Relaxed structures from a DFT study of these cases:
- an O vacancy with added SH near the interface of amorphous HfO2 on amorphous In2O3
- an O vacancy near the interface of amorphous HfO2 on amorphous In2O3

They can include metastable forms and reference structures, such as a clean host or a free molecule. Learned potentials proposed many of the starting structures, and made any amorphous part.

A periodic cell (HHf40In52O157S, charge +1), relaxed in HSE06:
251
Lattice="11 0 0 0 11 0 0 0 26.2338" pbc="T T T"
O 10.879 9.511 0.026
Hf 7.704 8.148 0.239
Hf 5.456 5.582 0.287
O 9.505 7.206 0.327
O 5.788 9.504 0.277
O 10.945 4.568 0.431
O 1.039 0.87 0.548
In 9.814 0.236 0.628
O 3.772 6.529 0.559
O 7.725 0.857 0.734
In 1.719 5.73 0.714
O 2.686 3.707 0.978
O 2.759 9.744 1.095
In 0.748 2.89 1.345
In 5.709 0.394 1.372
In 4.25 8.355 1.434
O 3.771 1.333 1.584
O 6.401 7.241 1.633
O 8.622 9.359 1.704
O 9.887 1.988 1.878
In 10.683 8.385 1.922
In 7.932 2.89 1.996
O 5.53 4.684 2.062
O 1.471 7.345 2.133
In 2.101 0.198 2.424
O 6.101 2.086 2.597
In 4.183 3.138 2.656
O 8.249 4.761 2.949
O 1.013 4.859 2.88
O 0.184 10.232 3.071
O 5.595 10.274 3.232
O 1.346 2.011 3.252
In 7.401 9.244 3.331
In 6.527 5.95 3.397
O 4.152 7.642 3.43
In 10.122 5.364 3.555
In 2.313 6.552 3.841
O 10.036 7.465 3.752
In 10.277 1.51 3.896
O 8.241 2.077 4.085
O 3.489 4.56 4.154
O 7.159 7.594 4.44
In 6.325 1.032 4.52
O 2.649 10.616 4.467
O 4.352 2.062 4.618
In 1.576 3.675 4.6
O 10.44 3.494 4.742
In 4.17 9.117 4.908
O 7.818 10.493 4.929
In 0.768 9.676 5.034
O 6.391 5.046 5.387
O 2.187 8.133 5.394
In 8.268 3.623 5.511
O 9.205 5.512 5.634
O 1.312 5.643 5.582
In 8.936 7.538 5.598
O 10.644 0.518 5.654
In 4.769 3.775 5.785
In 3.165 0.957 6.05
O 6.664 2.419 6.208
O 5.023 10.724 6.206
O 1.784 2.614 6.382
O 10.318 8.948 6.445
In 8.924 10.605 6.622
O 4.593 7.945 6.681
In 10.762 4.951 6.925
In 6.013 6.356 7.135
In 2.607 6.791 7.06
O 7.584 7.866 7.14
O 4.163 5.237 7.238
O 4.165 2.373 7.435
O 9.623 3.142 7.399
In 0.287 1.625 7.461
O 1.832 10.951 7.466
In 5.946 1.376 7.83
In 5.716 9.345 7.888
O 1.551 5.077 8.128
O 7.345 10.773 8.056
O 10.053 0.153 8.333
O 10.062 6.438 8.254
In 2.971 3.682 8.518
In 0.261 9.304 8.457
O 7.265 5.126 8.585
O 1.67 7.759 8.713
In 8.262 7.167 9.047
O 6.004 7.662 9.089
O 4.649 10.995 9.056
O 1.514 2.207 9.32
In 8.678 3.444 9.32
In 2.624 0.42 9.412
O 6.596 2.333 9.579
In 0.56 5.987 9.688
O 9.545 8.86 9.668
O 10.427 4.283 9.972
In 8.607 10.778 9.986
O 4.069 4.079 10.19
In 6.046 4.456 10.166
O 1.279 10.101 10.211
O 9.307 1.766 10.616
In 5.624 0.789 10.844
O 6.669 9.974 10.79
O 3.722 7.237 10.967
In 2.093 8.409 11.035
In 0.353 2.857 11.099
O 7.962 7.243 11.15
In 5.779 7.944 11.166
O 7.834 4.193 11.277
O 3.57 1.125 11.441
O 0.448 7.153 11.375
O 1.67 4.722 11.553
O 5.783 5.84 11.741
In 9.68 8.245 11.83
H 3.413 0.283 11.94
In 3.691 5.366 11.934
O 9.019 10.27 12.062
In 8.274 2.538 12.422
O 6.722 1.132 12.503
O 0.967 1.587 12.721
In 7.696 5.796 12.739
O 10.244 3.66 12.868
S 3.228 9.507 12.916
In 0.242 5.498 12.953
O 4.474 3.705 13.107
O 5.955 8.572 13.212
In 2.943 2.409 13.268
In 7.227 10.222 13.273
In 10.549 10.985 13.257
O 9.508 6.7 13.363
O 10.997 8.996 13.381
O 9.272 1.531 13.992
O 7.217 3.481 14.147
O 3.974 6.102 14.138
O 1.603 3.887 14.24
Hf 0.069 2.633 14.619
O 6.726 6.021 14.577
O 3.596 1.125 14.717
Hf 5.43 4.337 14.807
O 0.778 6.397 14.753
Hf 4.631 8.059 14.765
O 8.636 9.171 14.777
In 2.22 10.48 14.866
O 0.468 0.553 15.121
Hf 10.455 8.035 15.118
O 6.91 0.344 15.158
Hf 2.449 5.527 15.531
Hf 7.938 2.204 15.609
O 9.658 3.62 15.648
O 1.253 8.813 15.685
O 3.614 3.881 15.911
O 6.146 8.356 15.933
O 3.932 9.754 15.914
Hf 4.949 0.635 16.195
O 5.917 2.607 16.241
O 9.263 6.484 16.283
O 3.363 7.199 16.325
Hf 7.216 6.807 16.464
Hf 8.111 10.082 16.52
O 9.149 0.849 16.586
O 0.891 2.436 16.602
O 5.744 5.344 16.701
O 10.101 9.419 16.925
Hf 9.406 4.709 17.31
Hf 0.097 0.738 17.401
O 1.769 5.053 17.372
Hf 2.25 8.493 17.403
O 8.038 3.215 17.476
O 6.254 10.687 17.479
O 3.705 1.15 17.647
Hf 2.582 3.113 17.639
O 7.879 8.355 17.767
O 1.591 10.416 17.813
Hf 6.255 3.982 18.011
O 0.661 7.476 18.135
O 7.671 5.599 18.258
O 4.411 3.438 18.547
O 10.636 4.427 18.788
Hf 9.914 8.603 18.823
O 8.486 10.365 18.825
O 1.521 1.651 18.938
O 10.108 1.523 19.042
Hf 6.578 9.652 19.131
O 3.192 9.03 19.183
Hf 2.95 0.134 19.374
Hf 1.221 5.805 19.382
O 5.854 7.817 19.401
O 2.149 3.873 19.624
O 3.142 6.289 19.574
O 9.05 7.183 19.926
O 4.984 10.687 19.93
Hf 0.264 2.897 20.129
O 6.143 4.451 20.088
O 10.518 9.872 20.245
Hf 7.149 6.384 20.251
Hf 8.96 0.571 20.436
Hf 4.112 3.628 20.523
Hf 4.03 7.667 20.534
O 7.227 1.771 20.609
O 0.504 7.396 20.654
O 3.684 1.668 20.788
O 7.209 10.21 21.061
O 0.306 4.88 21.174
O 1.947 10.708 21.212
O 9.619 2.437 21.339
O 8.445 5.105 21.301
O 5.475 6.648 21.544
Hf 5.656 0.741 21.552
Hf 7.453 3.467 21.839
Hf 0.856 9.063 21.751
Hf 9.914 6.506 21.852
O 1.115 2.436 21.986
O 3.224 4.691 21.958
O 7.809 7.553 22.025
O 5.393 2.822 22.144
O 2.782 8.03 22.072
O 9.345 0.08 22.376
O 10.015 8.488 22.655
O 4.273 10.905 22.734
Hf 2.506 1.045 22.803
Hf 8.053 9.528 22.892
Hf 1.342 4.42 23.002
O 6.467 4.767 23.195
O 0.657 6.423 23.195
Hf 10.258 1.74 23.276
Hf 6.494 6.786 23.413
O 6.793 0.292 23.505
O 8.242 2.744 23.502
Hf 4.442 4.388 23.613
O 6.163 8.816 23.652
O 0.85 0.548 23.81
O 3.018 2.804 23.802
O 9.233 6.242 23.935
O 1.138 8.983 23.854
O 10.796 3.6 24.006
O 4.593 6.413 24.072
Hf 2.604 7.277 24.054
O 2.529 5.203 24.449
Hf 5.023 10.286 24.551
Hf 10.458 7.843 24.718
O 8.57 8.986 24.811
O 3.158 0.448 24.866
O 3.493 8.923 24.919
O 9.379 1.072 25.004
Hf 7.457 1.73 25.086
In 9.422 4.66 25.279
O 4.969 3.907 25.522
O 6.896 6.552 25.45
Hf 1.766 10.134 25.523
O 5.497 1.137 25.563
O 1.23 7.277 25.621
In 3.559 2.268 25.863
O 7.898 3.523 26.149

A periodic cell (HHf40In52O157S, charge +4, net moment 1 μB), relaxed in HSE06:
251
Lattice="11 0 0 0 11 0 0 0 26.2338" pbc="T T T"
O 10.852 9.447 0.037
Hf 7.714 8.082 0.233
Hf 5.599 5.429 0.335
O 9.513 7.139 0.329
O 5.804 9.427 0.304
O 10.997 4.481 0.466
In 1.849 5.545 0.461
In 9.789 0.172 0.647
O 1.044 0.764 0.573
O 3.885 6.348 0.584
O 7.724 0.843 0.766
O 2.721 3.575 0.974
O 2.672 9.57 1.155
In 0.763 2.754 1.278
In 4.269 8.257 1.292
In 5.764 0.295 1.43
O 3.822 1.213 1.623
O 6.504 7.101 1.628
O 8.612 9.319 1.721
O 9.897 1.91 1.931
In 10.648 8.337 1.912
In 7.949 2.844 2.035
O 1.454 7.131 2.048
O 5.699 4.518 2.096
In 2.127 0.124 2.453
In 4.263 3.022 2.645
O 6.163 1.965 2.704
O 8.413 4.734 2.842
O 1.158 5.042 2.896
O 0.25 10.128 3.063
O 1.402 2.017 3.217
O 4.189 7.616 3.308
O 5.662 10.209 3.324
In 6.728 5.879 3.357
In 7.476 9.205 3.409
In 10.216 5.33 3.58
In 2.482 6.489 3.836
O 10.114 7.432 3.755
In 10.34 1.548 3.95
O 3.618 4.464 4.088
O 8.31 2.131 4.226
O 7.262 7.526 4.491
O 2.708 10.611 4.508
In 6.397 0.986 4.628
In 1.745 3.594 4.623
O 4.422 1.964 4.775
O 10.641 3.52 4.768
In 4.221 9.082 4.799
In 0.829 9.635 5.03
O 7.895 10.486 4.999
O 6.54 4.969 5.318
O 2.244 8.081 5.291
O 1.542 5.547 5.612
O 9.308 5.493 5.645
In 9.051 7.524 5.638
O 10.773 0.534 5.668
In 8.352 3.6 5.685
In 4.894 3.738 5.703
In 3.288 0.802 6.217
O 6.643 2.402 6.342
O 5.105 10.581 6.261
O 2.074 2.584 6.443
O 10.364 8.963 6.447
O 4.653 7.757 6.484
In 9.027 10.616 6.664
In 10.944 4.927 6.905
In 6.138 6.305 6.959
In 2.729 6.731 7.019
O 7.578 7.941 7.192
O 4.355 4.978 7.26
O 9.736 3.187 7.42
In 0.49 1.64 7.502
O 1.903 10.881 7.582
In 5.7 9.194 7.81
In 6.125 1.364 8.048
O 4.1 1.708 8.148
O 10.315 6.496 8.11
O 1.723 4.98 8.191
O 10.173 0.234 8.289
O 7.416 10.736 8.26
O 7.489 5.278 8.428
In 0.508 9.361 8.473
In 3.14 3.563 8.616
O 1.773 7.724 8.551
In 8.58 7.207 8.901
O 5.653 7.336 9.005
O 1.528 2.224 9.339
In 8.67 3.617 9.29
O 4.582 9.98 9.435
O 6.79 2.604 9.498
In 2.907 0.378 9.599
O 9.625 8.976 9.599
In 0.789 6.072 9.665
In 8.883 0.039 9.905
In 6.125 5.476 9.998
O 10.321 4.527 10.139
O 4.393 4.277 10.212
O 1.314 10.17 10.286
O 9.389 1.982 10.617
In 4.831 8.252 10.745
O 7.981 7.054 10.877
In 0.371 2.91 11.013
O 3.036 7.276 11.149
H 5.952 10.374 11.138
In 5.44 2.632 11.224
O 3.625 1.569 11.257
O 0.188 7.146 11.319
O 7.279 4.339 11.479
O 1.64 4.718 11.529
In 9.437 8.298 11.696
In 1.613 8.673 11.658
O 6.235 9.607 11.657
O 5.488 6.44 11.768
O 8.938 10.369 11.895
In 3.586 5.428 12.022
O 6.794 1.387 12.161
In 8.333 2.795 12.432
O 0.838 1.576 12.716
In 7.385 6.073 12.734
In 0.016 5.574 12.765
S 3.436 9.951 12.784
O 10.19 3.716 12.905
O 4.512 3.632 13.023
In 2.893 2.254 13.13
O 0.057 9.015 13.163
In 7.239 10.645 13.201
O 9.257 6.886 13.349
In 10.373 10.958 13.338
O 4.306 8.718 13.385
O 9.144 1.557 13.968
O 1.62 3.79 14.207
O 3.805 5.921 14.197
O 7.14 3.568 14.282
O 8.733 9.499 14.509
Hf 0.062 2.612 14.582
O 6.341 6.216 14.561
O 0.628 6.343 14.614
O 3.556 1.152 14.771
Hf 5.299 4.292 14.88
In 2.204 10.488 14.927
Hf 10.376 8.017 15.007
O 6.792 0.387 15.099
O 0.411 0.523 15.113
Hf 4.612 7.748 15.065
Hf 2.25 5.394 15.497
O 1.218 8.743 15.545
Hf 7.893 2.216 15.647
O 9.639 3.555 15.678
O 6.353 8.455 15.755
O 3.548 3.856 15.963
O 3.837 9.633 16.009
Hf 4.885 0.614 16.24
O 9.155 6.417 16.184
O 5.858 2.566 16.32
O 3.253 7.06 16.407
Hf 8.033 10.013 16.428
Hf 7.219 6.792 16.532
O 9.083 0.771 16.562
O 0.869 2.423 16.583
O 5.727 5.333 16.719
O 9.929 9.138 16.758
Hf 9.384 4.664 17.321
Hf 0.031 0.805 17.408
O 1.619 4.986 17.357
Hf 2.153 8.495 17.37
O 8.014 3.189 17.512
O 6.238 10.666 17.454
O 3.625 1.108 17.674
Hf 2.533 3.083 17.685
O 7.782 8.317 17.779
O 1.423 10.386 17.762
Hf 6.224 3.953 18.05
O 0.601 7.443 18.114
O 7.66 5.575 18.269
O 4.372 3.414 18.562
O 10.569 4.404 18.832
Hf 9.862 8.57 18.802
O 8.493 10.316 18.779
O 1.456 1.628 18.947
O 10.036 1.541 19.043
O 3.091 9.017 19.135
Hf 6.558 9.629 19.122
Hf 2.886 0.104 19.396
Hf 1.175 5.781 19.389
O 5.807 7.797 19.353
O 2.107 3.851 19.64
O 3.096 6.261 19.563
O 9.004 7.194 19.925
O 4.931 10.612 19.938
O 6.107 4.428 20.1
Hf 0.209 2.881 20.164
O 10.493 9.84 20.224
Hf 7.114 6.367 20.27
Hf 8.93 0.527 20.434
Hf 4.076 3.598 20.541
Hf 3.99 7.664 20.482
O 7.193 1.732 20.607
O 0.463 7.35 20.648
O 3.661 1.627 20.771
O 7.2 10.173 21.043
O 0.269 4.839 21.205
O 1.902 10.693 21.219
O 8.421 5.072 21.281
O 9.579 2.395 21.364
Hf 5.62 0.703 21.545
O 5.435 6.659 21.505
Hf 0.816 9.031 21.732
Hf 7.434 3.431 21.843
Hf 9.888 6.463 21.863
O 1.086 2.403 22.008
O 3.187 4.649 21.993
O 7.786 7.497 22.047
O 2.755 8.036 22.029
O 5.36 2.785 22.147
O 9.327 0.037 22.377
O 9.999 8.443 22.656
O 4.244 10.879 22.749
Hf 2.463 1.001 22.831
Hf 8.04 9.489 22.899
Hf 1.313 4.373 23.02
O 6.43 4.749 23.17
O 0.684 6.399 23.186
Hf 10.228 1.7 23.298
Hf 6.405 6.771 23.393
O 6.77 0.264 23.51
O 8.209 2.719 23.521
Hf 4.43 4.327 23.624
O 6.145 8.795 23.649
O 0.819 0.521 23.843
O 3.01 2.745 23.826
O 1.134 8.961 23.84
O 10.781 3.555 24.041
O 9.291 6.184 23.955
O 4.51 6.372 23.977
Hf 2.588 7.255 23.991
O 2.482 5.15 24.523
Hf 5.014 10.256 24.544
Hf 10.463 7.798 24.711
O 8.572 8.939 24.811
O 3.14 0.364 24.901
O 9.353 1.046 25.035
O 3.504 8.846 24.956
Hf 7.437 1.708 25.102
In 9.434 4.627 25.332
O 6.87 6.525 25.409
O 5.001 3.825 25.514
O 5.501 1.057 25.607
O 1.266 7.273 25.625
Hf 1.752 10.039 25.55
In 3.6 2.17 25.866
O 7.866 3.523 26.182

A periodic cell (Hf40In52O158), relaxed in r2SCAN:
250
Lattice="11 0 0 0 11 0 0 0 26.2338" pbc="T T T"
O 9.513 7.093 0.232
Hf 7.715 8.106 0.23
O 5.821 9.434 0.242
Hf 5.574 5.461 0.286
O 0.006 4.523 0.403
O 3.874 6.406 0.496
O 1.045 0.815 0.56
In 1.802 5.656 0.614
In 9.832 0.21 0.666
O 7.735 0.828 0.748
O 2.732 3.637 0.964
O 2.776 9.685 1.08
In 5.743 0.297 1.409
In 0.767 2.867 1.413
In 4.258 8.257 1.382
O 3.804 1.246 1.593
O 6.458 7.141 1.574
O 8.67 9.281 1.681
O 9.883 1.964 1.945
In 10.761 8.312 1.912
In 7.925 2.897 2.045
O 5.674 4.542 2.034
O 1.569 7.256 2.044
In 2.131 0.13 2.465
In 4.243 3.049 2.646
O 6.139 1.979 2.662
O 8.382 4.831 2.729
O 1.078 4.745 2.883
O 0.229 10.154 3.052
O 1.371 1.937 3.281
In 6.649 5.921 3.337
O 5.649 10.188 3.281
O 4.249 7.519 3.363
In 7.521 9.251 3.393
In 10.193 5.274 3.59
O 10.166 7.404 3.748
In 2.373 6.47 3.789
In 10.27 1.506 3.989
O 3.588 4.493 4.081
O 8.252 2.2 4.197
O 7.255 7.555 4.455
O 2.723 10.581 4.509
In 6.371 1 4.619
In 1.713 3.557 4.636
O 4.381 1.961 4.737
In 4.237 9.037 4.834
O 10.588 3.456 4.884
O 7.968 10.57 4.934
In 0.826 9.628 5.05
O 6.487 4.97 5.263
O 2.245 8.063 5.297
O 1.474 5.545 5.576
O 9.252 5.48 5.615
In 9.071 7.525 5.609
O 10.778 0.519 5.717
In 4.834 3.748 5.712
In 8.297 3.594 5.758
In 3.285 0.785 6.234
O 6.579 2.422 6.344
O 5.128 10.592 6.275
O 2.099 2.599 6.493
O 10.376 8.947 6.479
O 4.621 7.784 6.587
In 9.011 10.574 6.709
In 10.9 4.885 6.883
In 6.128 6.322 6.901
In 2.674 6.721 7.025
O 7.563 7.98 7.099
O 4.31 5.021 7.275
In 0.478 1.642 7.54
O 9.704 3.151 7.484
O 1.917 10.867 7.645
In 5.691 9.209 7.898
In 6.109 1.339 8.046
O 10.235 6.466 8.072
O 4.084 1.682 8.187
O 1.663 4.988 8.197
O 7.427 5.205 8.324
O 7.418 10.714 8.266
O 10.19 0.218 8.364
In 3.108 3.563 8.591
O 1.713 7.733 8.577
In 0.482 9.395 8.566
In 8.477 7.215 8.833
O 5.898 7.431 9.132
In 8.656 3.643 9.327
O 1.532 2.22 9.391
O 6.821 2.535 9.524
In 2.95 0.358 9.648
In 0.684 6.123 9.648
O 9.497 8.975 9.595
O 4.67 9.996 9.611
In 8.807 0.101 9.934
In 6.128 5.436 9.972
O 4.37 4.238 10.208
O 10.303 4.558 10.209
O 1.37 10.167 10.42
O 9.4 2.015 10.669
O 8.179 6.653 10.797
In 0.375 2.929 11.04
In 5.086 8.354 10.97
O 3.167 7.382 11.133
In 5.47 2.588 11.239
O 3.671 1.487 11.323
O 0.128 7.253 11.333
O 7.174 4.248 11.538
O 1.605 4.784 11.534
In 9.204 8.304 11.645
In 1.682 8.629 11.736
O 5.473 6.346 11.761
In 3.559 5.444 11.946
O 9.009 10.411 11.914
O 6.811 1.283 12.184
O 6.876 8.72 12.159
In 8.324 2.767 12.459
In 10.92 5.635 12.712
In 7.343 6.177 12.709
O 0.83 1.586 12.756
O 10.182 3.741 12.951
In 2.89 2.224 13.121
O 4.508 3.6 13.053
O 4.512 9.06 13.18
In 7.159 10.481 13.155
O 0.314 9.121 13.338
O 9.257 6.974 13.375
In 10.377 10.965 13.36
O 3.071 8.89 13.528
O 9.18 1.587 14.022
O 3.783 5.959 14.118
O 1.639 3.782 14.215
O 7.149 3.565 14.313
O 3.578 0.902 14.589
Hf 0.067 2.632 14.598
O 6.295 6.218 14.551
O 0.619 6.343 14.604
O 8.852 9.507 14.562
Hf 5.302 4.293 14.842
Hf 4.567 7.842 14.873
In 2.169 10.353 14.854
Hf 10.393 8.043 15.037
O 6.828 0.367 15.077
O 0.447 0.517 15.166
Hf 2.257 5.424 15.44
Hf 7.891 2.193 15.648
O 6.314 8.486 15.643
O 9.642 3.583 15.698
O 1.207 8.705 15.703
O 3.551 3.839 15.929
O 3.833 9.626 16.078
Hf 4.878 0.56 16.185
O 9.108 6.45 16.173
O 5.843 2.533 16.305
O 3.316 7.065 16.334
Hf 8.053 10.019 16.417
Hf 7.151 6.816 16.481
O 9.099 0.773 16.591
O 0.865 2.441 16.602
O 5.712 5.31 16.715
O 9.947 9.164 16.828
Hf 9.35 4.698 17.307
O 1.65 5.017 17.327
Hf 0.068 0.773 17.394
Hf 2.264 8.462 17.398
O 6.236 10.683 17.432
O 8.012 3.182 17.522
O 3.599 1.109 17.594
Hf 2.535 3.106 17.647
O 7.709 8.336 17.721
O 1.436 10.347 17.853
Hf 6.215 3.934 18.027
O 0.642 7.44 18.115
O 7.628 5.591 18.253
O 4.371 3.38 18.551
O 10.568 4.425 18.797
Hf 9.941 8.588 18.828
O 8.495 10.306 18.788
O 1.472 1.64 18.943
O 10.05 1.54 19.027
Hf 6.56 9.646 19.099
O 3.151 9.03 19.187
Hf 2.897 0.12 19.374
Hf 1.174 5.794 19.36
O 5.801 7.821 19.365
O 3.103 6.289 19.501
O 2.109 3.873 19.612
O 9.015 7.196 19.873
O 4.954 10.701 19.881
Hf 0.213 2.897 20.136
O 6.099 4.432 20.079
Hf 7.114 6.373 20.226
O 10.504 9.883 20.245
Hf 8.93 0.55 20.416
Hf 4.077 3.603 20.526
Hf 4 7.639 20.504
O 7.193 1.752 20.567
O 0.462 7.397 20.615
O 3.632 1.65 20.779
O 7.185 10.194 21.029
O 0.272 4.877 21.17
O 8.422 5.091 21.25
O 1.913 10.704 21.202
O 9.567 2.443 21.333
Hf 5.623 0.72 21.537
O 5.451 6.626 21.495
Hf 0.838 9.055 21.737
Hf 7.445 3.439 21.815
Hf 9.881 6.491 21.837
O 3.188 4.689 21.944
O 1.078 2.431 21.978
O 7.787 7.54 21.98
O 2.757 8.018 22.034
O 5.364 2.793 22.126
O 9.312 0.082 22.363
O 9.996 8.487 22.626
O 4.243 10.873 22.712
Hf 2.468 1.025 22.81
Hf 8.031 9.52 22.88
Hf 1.304 4.406 23.011
O 6.448 4.748 23.148
O 0.645 6.426 23.175
Hf 10.216 1.747 23.291
Hf 6.481 6.765 23.382
O 6.768 0.267 23.486
O 8.186 2.696 23.483
Hf 4.427 4.364 23.596
O 6.138 8.791 23.606
O 0.809 0.557 23.814
O 2.991 2.784 23.785
O 1.145 8.996 23.82
O 9.21 6.236 23.869
O 10.73 3.627 23.987
O 4.563 6.397 23.971
Hf 2.609 7.266 24.016
O 2.503 5.183 24.469
Hf 5.024 10.259 24.536
Hf 10.462 7.835 24.682
O 3.142 0.405 24.846
O 8.557 8.966 24.786
O 3.508 8.878 24.907
O 9.366 1.073 25.025
Hf 7.44 1.733 25.115
In 9.404 4.757 25.366
O 6.917 6.508 25.389
O 4.995 3.838 25.468
Hf 1.763 10.086 25.546
O 5.497 1.08 25.579
O 1.254 7.288 25.589
In 3.563 2.205 25.862
O 7.854 3.541 26.144
O 10.866 9.458 26.231
